Relaxed point defects in La2Ir2O7 (Cmc21)

Each is one defect in a periodic cell, named by the atoms that it adds and removes. Nearby atoms may have rearranged, and its site needn't be the most stable one. Unless it was free, the lattice is the bulk crystal's, which may come from another functional.

One O vacancy (Ir16La16O55, net moment 15.2 μB), relaxed in r2SCAN:
87
Lattice="7.939 0 5.5381 -7.939 0 5.5381 1.9848 -13.0195 0" pbc="T T T"
O 2.296 -12.744 0.287
La 0.013 -11.692 1.367
Ir 2.004 -8.891 1.411
Ir -0.055 -1.41 1.423
La 1.946 -5.472 1.746
O 1.961 -1.223 1.827
O 3.979 -8.951 1.956
O -1.812 -10.633 2.403
O 1.798 -10.582 2.464
O -0.551 -3.007 2.577
O 1.816 -7.659 2.937
O -1.79 -7.891 3.015
O 4.056 -5.737 3.017
O -0.135 -5.629 3.013
O -3.697 -0.347 3.111
O -0.428 -0.271 3.084
O -3.851 -5.773 3.31
O 1.951 -3.873 3.642
O 3.96 -11.864 3.758
La -2.057 -1.747 4.122
La 5.949 -1.664 4.066
La 1.945 -1.271 4.143
Ir -1.982 -11.597 4.158
Ir 1.963 -11.588 4.172
Ir 5.955 -11.545 4.155
Ir 0.003 -4.107 4.216
Ir 3.924 -4.127 4.165
La -3.926 -8.114 4.262
La 4.01 -7.91 4.265
Ir -4.068 -4.289 4.448
La -0.015 -7.522 4.517
O -0.013 -11.492 4.596
O 7.942 -11.382 4.574
O 5.926 -4.121 4.7
O -2.036 -4.164 4.885
O 3.789 -2.356 5.118
O -5.435 -10.001 5.318
O -2.467 -9.987 5.296
O 2.494 -10.014 5.294
O 5.467 -9.935 5.276
O 0.184 -2.439 5.267
O -4.276 -2.612 5.387
O 0.224 -5.331 5.746
O -2.333 -12.794 5.786
O 2.315 -12.761 5.815
O 5.685 -12.701 5.804
O 2.14 -7.381 5.785
O -5.703 -7.311 5.79
O 8.084 -5.332 5.751
O 3.732 -5.13 5.787
O -2.165 -7.229 5.853
O 5.819 -7.245 5.86
O -0.002 -9.083 6.444
O 5.936 -1.094 6.433
O 7.954 -9.04 6.479
O -1.974 -1.17 6.494
La 0 -11.746 6.938
La -3.956 -11.436 6.9
La 3.981 -11.408 6.866
Ir -1.974 -8.872 6.942
Ir 1.97 -8.932 6.923
Ir 5.979 -8.885 6.935
Ir 0 -1.43 6.949
Ir 3.987 -1.412 6.884
La 5.912 -5.062 7.034
Ir -3.955 -1.447 6.96
La -1.917 -5.13 7.138
La 2.018 -5.511 7.335
O 2.018 -1.344 7.346
O 3.973 -8.949 7.438
O 4.511 -2.966 7.843
O -1.808 -10.602 7.945
O 1.817 -10.613 7.987
O -3.487 -3.081 8.045
O -0.472 -3.024 8.089
O -1.778 -7.823 8.533
O 1.822 -7.735 8.483
O -3.539 -0.195 8.546
O -0.102 -5.647 8.581
O -0.309 -0.277 8.62
O 3.971 -11.867 9.276
O 1.997 -3.963 9.326
Ir 1.987 -11.582 9.711
La 1.984 -1.283 9.729
Ir 0.009 -4.094 9.755
La 0.012 -7.553 10.061
O 0.197 -2.428 10.822
